Relaxed surfaces of BSF7 (R3)

Miller indices refer to the conventional cell with roughly a = 5.3 Å, c = 18.5 Å. A slab's termination, or an adsorbate's site, needn't be the most stable one. Unless it was free, the lattice is the bulk crystal's, which may come from another functional.

A (0001) slab (3 B, 21 F and 3 S atoms), relaxed in r2SCAN+rVV10 with the first 9 atoms held:
27
Lattice="5.3248 0 0 -2.6624 4.6114 0 0 0 29.7952" pbc="T T F"
F 0 3.074 13.006
B 0 3.074 14.37
F -0.549 1.873 14.879
F 1.315 3.199 14.879
F -0.766 4.151 14.879
S 2.662 1.537 16.004
F 3.544 0.555 16.789
F 1.371 1.265 16.789
F 3.072 2.792 16.789
F 0 0 6.69
B 0 0 8.029
F 1.317 0.102 8.568
F 4.578 1.089 8.568
F 2.092 3.42 8.568
S 0 3.074 9.595
F 0.884 2.101 10.411
F -1.284 2.795 10.411
F 0.401 4.326 10.411
F 2.662 1.537 19.36
B 2.662 1.537 20.701
F 2.101 0.341 21.238
F 3.979 1.649 21.238
F 1.908 2.621 21.238
S 0 0 22.257
F 0.401 1.25 23.09
F -1.78 3.639 23.09
F 1.379 4.334 23.09

A (10-17) slab (5 B, 35 F and 5 S atoms), relaxed in r2SCAN+rVV10 with the first 17 atoms held:
45
Lattice="5.3248 0 0 -2.6624 12.4214 0 0 0 25.9518" pbc="T T F"
B 0 8.855 11.058
F -0.549 10.15 11.218
F 3.072 1.881 11.408
F 1.371 3.205 12.171
F 0 8.174 12.24
F 1.897 12.171 12.384
F 3.544 3.819 12.526
S 2.662 2.576 12.715
F 1.315 0.574 12.859
B 0 0.428 13.362
F 4.775 1.723 13.522
F 0.41 5.876 13.712
F -1.292 7.199 14.475
F 2.662 12.168 14.544
F 1.897 3.744 14.688
F 0.882 7.814 14.83
S 0 6.571 15.019
F 1.701 4.363 7.832
F -0.96 4.899 7.778
F 3.266 6.857 8.124
F 0.234 6.793 8.161
S -0.936 6.027 8.81
F 3.075 10.34 9.127
B 1.646 3.997 9.155
F 1.382 2.671 9.349
F 2.839 4.382 9.816
F 0.597 4.781 9.803
F 1.38 11.65 9.895
F -0.788 8.181 10.099
F -1.779 12.259 10.257
F 1.309 9.005 10.538
S 2.667 11.013 10.454
F 3.971 4.608 15.121
B 2.667 4.432 15.668
F 2.097 5.727 15.81
F 3.025 10.028 16.086
F 2.701 3.759 16.834
F 1.328 11.388 16.836
F -0.769 7.881 16.968
F -1.841 11.965 17.238
F 1.262 8.833 17.406
S 2.6 10.712 17.374
B -0.046 8.578 17.949
F -0.662 9.868 18.105
F 0.03 7.933 19.122

A (11-20) slab (4 B, 28 F and 4 S atoms), relaxed in r2SCAN+rVV10 with the first 14 atoms held:
36
Lattice="6.9259 0 0 2.8321 8.2644 0 0 0 24.1939" pbc="T T F"
F 5.795 3.385 9.988
S 0.765 2.094 10.754
F 3.64 3.518 10.754
B 4.862 4.124 10.754
F 2.025 1.318 11.164
F 7.958 3.323 11.636
F 5.373 4.237 12.069
F 6.226 6.819 12.125
F 3.749 7.517 12.651
F 6.831 1.294 12.867
S 5.644 6.227 13.416
F 8.519 7.651 13.416
B 9.741 8.256 13.416
F 6.904 5.45 13.826
F 6.319 6.857 6.847
F 4.092 7.754 7.456
F 6.552 1.076 7.739
S 5.677 6.303 8.127
F 8.907 7.133 8.134
B 2.906 8.144 8.217
F 6.862 5.379 8.474
F 6.06 7.436 9.07
F 1.342 2.672 9.455
F 0.526 0.019 9.558
F 4.785 5.428 10.195
F 5.905 7.456 14.295
F 1.251 2.673 14.592
F 0.484 0.13 14.738
F 5.784 3.286 14.962
F 3.546 3.593 15.381
F 5.001 5.345 15.602
B 4.795 3.958 15.805
S 7.546 2.271 15.912
F 1.867 1.571 16.503
F 7.775 3.601 16.646
F 5.056 3.604 17.106

A (10-14) slab (4 B, 28 F and 4 S atoms), relaxed in r2SCAN+rVV10 with the first 16 atoms held:
36
Lattice="5.3248 0 0 0 8.7362 0 0 0 25.8896" pbc="T T F"
F 4.559 1.835 10.455
F 1.315 2.505 11.131
F 1.371 5.224 11.161
S 2.662 4.475 11.52
B 0 2.232 11.578
F 3.544 5.723 11.665
F 4.775 3.439 12.074
F 0 1.263 12.538
F 0.41 7.394 13.352
F 1.897 5.081 13.731
F 3.978 5.75 14.407
F 4.033 8.469 14.437
S 0 7.72 14.796
F 0.882 0.233 14.941
B 2.662 5.477 14.854
F 2.113 6.684 15.349
F 1.793 7.539 7.338
F 4.459 8.039 7.342
F 3.325 1.127 8.111
F 0.286 1.086 8.17
F 1.404 5.545 8.407
B 1.719 6.866 8.532
S 4.448 0.172 8.598
F 2.926 7.035 9.26
F 0.7 7.514 9.356
F 3.085 4.142 10.093
F 2.666 4.512 15.825
F 3.032 1.975 16.665
F 4.542 8.407 17.075
F 1.262 0.479 17.702
F 1.322 3.111 17.71
S 2.598 2.337 18.072
B 5.279 0.121 18.175
F 3.48 3.585 18.251
F 4.676 1.338 18.639
F 0.033 7.949 19.17

A (2-1-13) slab (5 B, 35 F and 5 S atoms), relaxed in r2SCAN+rVV10 with the first 18 atoms held:
45
Lattice="6.9259 0 0 2.0469 8.9927 0 0 0 26.5358" pbc="T T F"
F 2.025 2.123 11.244
B 6.909 4.733 11.387
F 3.079 5.884 11.693
F 5.687 5.011 11.925
F 7.842 4.393 12.396
F 1.952 7.91 12.93
F 0.494 1.12 13.129
S 2.812 5.666 13.19
F 3.394 4.246 13.257
F 4.072 6.386 13.691
B 6.909 0.004 13.834
F 3.079 1.155 14.14
F 5.687 0.282 14.372
F 2.963 8.656 14.842
F 1.952 3.181 15.377
S 2.812 0.936 15.637
F 2.541 5.383 15.576
F 5.441 8.51 15.704
F 7.212 6.591 6.948
F 5.488 0.661 7.835
F 1.164 4.908 8.209
S 7.263 6.211 8.453
F 8.49 7.056 8.793
F 6.198 8.042 8.795
B 4.751 0.408 8.958
F 3.71 1.265 9.161
F 0.936 1.619 9.29
F 5.577 0.313 10.093
F 6.837 3.694 10.44
F 7.437 5.879 10.702
S 0.735 1.42 10.804
F 3.343 8.981 10.83
F 4.063 1.661 16.144
B 1.976 4.278 16.279
F 7.65 4.576 16.724
F 5.019 5.366 16.675
F 2.853 3.971 17.339
F 3.745 7.355 17.338
F 2.51 0.431 17.932
F 0.255 0.028 17.989
S 4.618 5.523 18.139
B 3.521 8.497 18.258
F 5.272 4.197 18.612
F 5.795 6.41 18.568
F 3.691 8.011 19.525

A (01-15) slab (8 B, 56 F and 8 S atoms), relaxed in r2SCAN+rVV10 with the first 30 atoms held:
72
Lattice="10.231 0 0 -2.7713 10.2826 0 0 0 25.1884" pbc="T T F"
F 5.235 1.411 10.383
F 3.85 6.552 10.383
F 0.658 2.51 10.606
F -0.728 7.652 10.606
S 9.363 2.524 10.784
S 7.978 7.665 10.784
F 6.98 2.674 11.163
F 5.595 7.816 11.163
B 6.063 1.634 11.444
B 4.677 6.775 11.444
F -0.933 3.844 11.566
F -2.318 8.985 11.566
F 6.807 0.473 11.761
F 5.422 5.614 11.761
F 9.331 1.601 12.011
F 7.945 6.743 12.011
F 5.326 2.004 12.594
F 3.94 7.146 12.594
F 1.078 3.048 13.28
F -0.307 8.189 13.28
F 6.732 4.147 13.503
F 5.346 9.289 13.503
S 5.206 4.161 13.681
S 3.821 9.302 13.681
F 2.823 4.311 14.06
F 1.438 9.453 14.06
B 1.906 3.271 14.341
B 0.52 8.412 14.341
F 6.527 0.34 14.463
F 5.142 5.481 14.463
F 2.25 3.785 7.305
F 4.372 2.576 7.422
F 7.994 4.832 7.535
F 6.567 9.806 7.637
S 2.978 1.954 7.669
F 3.548 5.786 7.765
S 2.011 5.758 7.868
F 3.569 0.538 8.019
F 0.739 1.053 8.142
F -0.431 6.091 8.188
F 1.929 7.245 8.341
B -1.373 5.1 8.538
B 7.422 10.244 8.586
F -0.624 3.94 8.908
F -1.915 9.214 8.998
F 2.833 2.352 9.142
F 1.871 5.175 9.274
F 8.171 5.535 9.71
F 9.49 0.384 9.757
F 2.639 2.113 14.704
F 1.244 7.258 14.709
F 5.165 3.235 14.906
F 3.812 8.393 14.932
F 1.162 3.666 15.486
F -0.255 8.798 15.482
F 9.815 1.154 16.135
F 6.924 4.408 16.445
S 2.047 0.63 16.452
F 2.489 5.795 16.454
F 3.572 0.539 16.615
F 8.933 3.243 16.637
S 0.953 5.714 16.568
F -1.391 5.529 16.95
F 7.682 1.297 16.951
B 8.956 1.723 17.076
B 8.047 4.393 17.201
F 1.912 1.91 17.293
F 0.798 7.002 17.406
F -1.099 9.959 17.603
F 0.959 4.759 17.777
F 9.486 1.706 18.318
F 7.881 4.153 18.512

A (11-23) slab (5 B, 35 F and 5 S atoms), relaxed in r2SCAN+rVV10 with the first 17 atoms held:
45
Lattice="6.9259 0 0 2.0469 8.9927 0 0 0 25.6888" pbc="T T F"
F 5.911 5.25 11.115
F 2.737 0.825 11.194
F 6.226 7.472 11.549
F 3.326 4.445 11.728
F 1.593 5.943 11.693
F 3.749 6.685 11.927
F 4.857 2.327 11.998
B 2.815 5.665 12.231
S 3.597 2.334 12.875
F 3.864 0.986 13.561
F 2.737 5.554 13.64
F 4.179 3.209 13.995
F 6.472 1.68 14.14
F 1.279 0.181 14.175
F 1.702 2.421 14.374
F 4.857 7.056 14.445
B 0.768 1.402 14.678
F 3.569 4.502 7.04
F 7.026 2.102 7.067
F 4.976 6.327 7.157
F 5.837 4.202 7.253
B 4.682 5.069 7.57
S 5.757 2.13 7.922
F 5.892 0.654 8.375
F 4.616 5.029 9.004
F 1.636 1.197 9.221
F 6.327 2.732 9.2
F 5.447 8.727 9.296
F 3.775 1.979 9.498
F 6.867 6.566 9.516
B 2.859 0.948 9.771
S 5.627 6.595 10.413
S 3.617 6.978 15.321
F 3.957 5.62 15.953
F 6.773 6.137 16.032
F 0.69 1.302 16.108
F 1.517 4.582 16.376
F 4.183 7.835 16.475
F 2.868 2.564 16.753
B 7.728 5.764 16.926
F 1.793 6.746 17.072
S 1.634 2.826 17.616
F 7.214 5.369 18.142
F 1.799 1.53 18.478
F 2.36 3.721 18.65

A (11-26) slab (6 B, 42 F and 6 S atoms), relaxed in r2SCAN+rVV10 with the first 23 atoms held:
54
Lattice="8.7362 0 0 -3.2455 8.6329 0 0 0 26.8355" pbc="T T F"
F 0.835 8.391 11.038
F 2.438 3.051 11.479
F 1.505 5.134 11.643
F 4.224 5.174 11.595
B 1.232 3.747 11.729
F 3.149 7.16 11.953
F 4.723 2.067 12.324
S 3.474 1.306 12.793
F 5.753 7.089 12.862
F 0.835 3.465 13.059
F -0.807 6.757 13.5
F 4.224 0.247 13.615
F 1.505 0.207 13.664
B -2.014 7.454 13.75
F 3.149 2.233 13.974
F 1.478 5.773 14.345
S 0.229 5.013 14.814
F 5.753 2.163 14.882
F -2.41 7.171 15.079
F 7.929 1.831 15.52
F 0.978 3.954 15.636
F 6.996 3.913 15.685
B 6.722 2.527 15.771
F 3.747 3.887 7.063
F 4.082 6.118 7.547
F 5.786 4.61 7.836
B 4.326 4.82 7.849
F -0.829 3.477 8.074
S 6.654 2.748 8.566
F 0.322 8.336 8.805
F 7.447 1.537 9.123
F 3.97 4.579 9.233
F 2.486 8.007 9.504
B 4.508 0.068 9.695
F 4.792 1.452 9.653
F 6.483 3.445 9.913
F 4.721 6.968 10.27
S 3.468 6.224 10.739
F 0.253 3.37 10.867
F -0.063 5.938 16.027
F 1.476 0.908 16.189
F 3.152 5.81 16.537
S 0.304 0.078 16.72
F 6.32 2.248 17.122
F 5.227 5.46 17.5
F -2.058 7.742 17.536
B 3.849 6.011 17.68
F 0.008 1.008 17.929
F 4.057 7.376 17.944
F -1.504 4.341 18.321
S 5.85 3.843 18.749
F 3.32 5.358 18.773
F 6.405 2.704 19.673
F 5.693 4.837 19.928
